Relaxed crystal structures

NaMn16O32 (Pm), relaxed in r2SCAN+U:
{"group": "Pm", "cell": {"a": 9.745, "b": 5.734, "c": 9.759, "beta": 90.42}, "sites": [["Na", "1a", 0, 0, 0], ["Mn", "1a", 0.1672, 0, 0.6523], ["Mn", "1a", 0.3478, 0, 0.171], ["Mn", "1a", 0.6508, 0, 0.8408], ["Mn", "1a", 0.8309, 0, 0.3548], ["Mn", "1b", 0.1682, 0.5, 0.6538], ["Mn", "1b", 0.3464, 0.5, 0.1712], ["Mn", "1b", 0.6535, 0.5, 0.8368], ["Mn", "1b", 0.8305, 0.5, 0.355], ["Mn", "2c", 0.1502, 0.2508, 0.3356], ["Mn", "2c", 0.3296, 0.2501, 0.8518], ["Mn", "2c", 0.6657, 0.2514, 0.1554], ["Mn", "2c", 0.8506, 0.2494, 0.6716], ["O", "1a", 0.1515, 0, 0.2042], ["O", "1a", 0.1635, 0, 0.4587], ["O", "1a", 0.1962, 0, 0.8469], ["O", "1a", 0.4503, 0, 0.8449], ["O", "1a", 0.5404, 0, 0.1646], ["O", "1a", 0.7968, 0, 0.1591], ["O", "1a", 0.8359, 0, 0.5459], ["O", "1a", 0.8624, 0, 0.7974], ["O", "1b", 0.1527, 0.5, 0.2059], ["O", "1b", 0.1641, 0.5, 0.4584], ["O", "1b", 0.1964, 0.5, 0.8444], ["O", "1b", 0.4565, 0.5, 0.8416], ["O", "1b", 0.5402, 0.5, 0.1671], ["O", "1b", 0.7949, 0.5, 0.1613], ["O", "1b", 0.8359, 0.5, 0.5461], ["O", "1b", 0.8491, 0.5, 0.801], ["O", "2c", 0.0436, 0.2511, 0.659], ["O", "2c", 0.2956, 0.2487, 0.6592], ["O", "2c", 0.3296, 0.2503, 0.0471], ["O", "2c", 0.3424, 0.2495, 0.2997], ["O", "2c", 0.6598, 0.2517, 0.7099], ["O", "2c", 0.6647, 0.2541, 0.9655], ["O", "2c", 0.7027, 0.2491, 0.3488], ["O", "2c", 0.9564, 0.25, 0.3413]]}

Li24Mn7Cr5O36 (P1), relaxed in r2SCAN+U:
{"group": "P1", "cell": {"a": 4.921, "b": 9.563, "c": 13.06, "alpha": 96.95, "beta": 100.28, "gamma": 94.63}, "sites": [["Li", "1a", 0, 0, 0], ["Li", "1a", 0.0015, 0.4989, 0.4998], ["Li", "1a", 0.1238, 0.9963, 0.2172], ["Li", "1a", 0.1319, 0.5014, 0.7192], ["Li", "1a", 0.1675, 0.7498, 0.083], ["Li", "1a", 0.1705, 0.248, 0.5831], ["Li", "1a", 0.2183, -0.0011, 0.4468], ["Li", "1a", 0.2223, 0.4993, 0.9452], ["Li", "1a", 0.3368, 0.9985, 0.6661], ["Li", "1a", 0.3392, 0.498, 0.1666], ["Li", "1a", 0.4503, 0.497, 0.3842], ["Li", "1a", 0.4621, 0.9989, 0.8839], ["Li", "1a", 0.5013, 0.2494, 0.2502], ["Li", "1a", 0.5017, 0.7486, 0.7499], ["Li", "1a", 0.5449, 0.4953, 0.6104], ["Li", "1a", 0.553, 0.9997, 0.1107], ["Li", "1a", 0.6686, 0.4993, 0.8329], ["Li", "1a", 0.6708, 0.9983, 0.3332], ["Li", "1a", 0.7946, 0.4974, 0.0493], ["Li", "1a", 0.8019, 0.0026, 0.5566], ["Li", "1a", 0.8318, 0.2488, 0.9166], ["Li", "1a", 0.8414, 0.7481, 0.4155], ["Li", "1a", 0.8862, 0.9974, 0.7769], ["Li", "1a", 0.8962, 0.5022, 0.2825], ["Mn", "1a", 0.0637, 0.7487, 0.8598], ["Mn", "1a", 0.0656, 0.2499, 0.3614], ["Mn", "1a", 0.2798, 0.7473, 0.3037], ["Mn", "1a", 0.3963, 0.2493, 0.0263], ["Mn", "1a", 0.6163, 0.248, 0.4714], ["Mn", "1a", 0.7246, 0.2472, 0.6917], ["Mn", "1a", 0.7311, 0.751, 0.1942], ["Cr", "1a", 0.2734, 0.2497, 0.8058], ["Cr", "1a", 0.3984, 0.7464, 0.524], ["Cr", "1a", 0.6105, 0.7493, 0.9733], ["Cr", "1a", 0.9435, 0.2491, 0.1404], ["Cr", "1a", 0.945, 0.7506, 0.64], ["O", "1a", 0.0218, 0.1351, 0.6873], ["O", "1a", 0.0307, 0.6378, 0.1886], ["O", "1a", 0.1039, 0.3629, 0.0475], ["O", "1a", 0.102, 0.8623, 0.5473], ["O", "1a", 0.165, 0.6345, 0.4002], ["O", "1a", 0.1771, 0.3626, 0.2643], ["O", "1a", 0.1764, 0.1384, 0.9032], ["O", "1a", 0.1788, 0.863, 0.7639], ["O", "1a", 0.2411, 0.6343, 0.6168], ["O", "1a", 0.2437, 0.1359, 0.1174], ["O", "1a", 0.3142, 0.3594, 0.4759], ["O", "1a", 0.319, 0.8601, 0.9745], ["O", "1a", 0.3584, 0.6349, 0.8544], ["O", "1a", 0.3647, 0.1366, 0.3566], ["O", "1a", 0.435, 0.8629, 0.2134], ["O", "1a", 0.4356, 0.3626, 0.7138], ["O", "1a", 0.499, 0.8591, 0.427], ["O", "1a", 0.5036, 0.1363, 0.5702], ["O", "1a", 0.5089, 0.3635, 0.9301], ["O", "1a", 0.5135, 0.6381, 0.0706], ["O", "1a", 0.5754, 0.1359, 0.7835], ["O", "1a", 0.5755, 0.6355, 0.2842], ["O", "1a", 0.6523, 0.3604, 0.1409], ["O", "1a", 0.6572, 0.8613, 0.6424], ["O", "1a", 0.6855, 0.6351, 0.5219], ["O", "1a", 0.6907, 0.1353, 0.0208], ["O", "1a", 0.7685, 0.3615, 0.3803], ["O", "1a", 0.7715, 0.8623, 0.8811], ["O", "1a", 0.8365, 0.36, 0.5929], ["O", "1a", 0.8432, 0.864, 0.0975], ["O", "1a", 0.8434, 0.638, 0.737], ["O", "1a", 0.8455, 0.1379, 0.2374], ["O", "1a", 0.9089, 0.1341, 0.451], ["O", "1a", 0.9116, 0.6355, 0.951], ["O", "1a", 0.9799, 0.8606, 0.309], ["O", "1a", 0.9823, 0.3604, 0.806]]}

Ag2Mn3(P2O7)2 (P-1), relaxed in r2SCAN+U:
{"group": "P-1", "cell": {"a": 5.401, "b": 6.603, "c": 16.377, "alpha": 80.62, "beta": 81.73, "gamma": 72.74}, "sites": [["Ag", "2i", 0.082, 0.2785, 0.3711], ["Ag", "2i", 0.3876, 0.7396, 0.5227], ["Mn", "2i", 0.2404, 0.0326, 0.1633], ["Mn", "2i", 0.3344, 0.7105, 0.9253], ["Mn", "2i", 0.4833, 0.3736, 0.6937], ["P", "2i", 0.0874, 0.237, 0.583], ["P", "2i", 0.1257, 0.557, 0.1801], ["P", "2i", 0.222, 0.2178, 0.9603], ["P", "2i", 0.3319, 0.9056, 0.7195], ["O", "2i", 0.0188, 0.6762, 0.0938], ["O", "2i", 0.0788, 0.1585, 0.044], ["O", "2i", 0.1096, 0.0532, 0.6626], ["O", "2i", 0.0959, 0.472, 0.7566], ["O", "2i", 0.1741, 0.8578, 0.801], ["O", "2i", 0.1902, 0.1235, 0.5061], ["O", "2i", 0.2026, 0.6492, 0.4108], ["O", "2i", 0.2558, 0.3784, 0.5937], ["O", "2i", 0.2746, 0.6996, 0.2038], ["O", "2i", 0.3107, 0.3445, 0.1581], ["O", "2i", 0.368, 0.3803, 0.964], ["O", "2i", 0.3936, 0.0244, 0.9202], ["O", "2i", 0.4658, 0.7115, 0.6735], ["O", "2i", 0.4772, 0.9684, 0.2742]]}

Li2MnB5O10 (P21/c), relaxed in r2SCAN+U:
{"group": "P2_1/c", "cell": {"a": 7.031, "b": 15.305, "c": 6.805, "beta": 97.49}, "sites": [["Li", "4e", 0.071, 0.1617, 0.4586], ["Li", "4e", 0.3738, 0.5735, 0.5768], ["Mn", "4e", 0.1404, 0.127, 0.0118], ["B", "4e", 0.1985, 0.0194, 0.393], ["B", "4e", 0.2406, 0.7274, 0.5334], ["B", "4e", 0.2758, 0.4943, 0.2453], ["B", "4e", 0.348, 0.6169, 0.0318], ["B", "4e", 0.4207, 0.2397, 0.443], ["O", "4e", 0.1141, 0.6615, 0.521], ["O", "4e", 0.1087, 0.0712, 0.2493], ["O", "4e", 0.1954, 0.6862, 1.0133], ["O", "4e", 0.1722, 0.0479, 0.5853], ["O", "4e", 0.2333, 0.2341, 0.9235], ["O", "4e", 0.3014, 0.5539, 0.8667], ["O", "4e", 0.3093, 0.0436, 0.9285], ["O", "4e", 0.3523, 0.5738, 0.2232], ["O", "4e", 0.4327, 0.7007, 0.5705], ["O", "4e", 0.4646, 0.1548, 0.4776]]}

ZnMnTi2O6 (R-3), relaxed in r2SCAN+U:
{"group": "R-3", "cell": {"a": 5.111, "c": 28.163}, "sites": [["Zn", "6c", 0, 0, 0.1804], ["Mn", "6c", 0, 0, 0.3203], ["Ti", "6c", 0, 0, 0.0751], ["Ti", "6c", 0, 0, 0.4281], ["O", "18f", 0.6827, 0.9799, 0.1236], ["O", "18f", 0.6826, 0.971, 0.6211]]}

Ba2MnWO6 (Fm-3m), relaxed in HSE06:
{"group": "Fm-3m", "cell": {"a": 8.202}, "sites": [["Ba", "8c", 0.25, 0.25, 0.25], ["Mn", "4a", 0, 0, 0], ["W", "4b", 0.5, 0.5, 0.5], ["O", "24e", 0.2662, 0, 0]]}
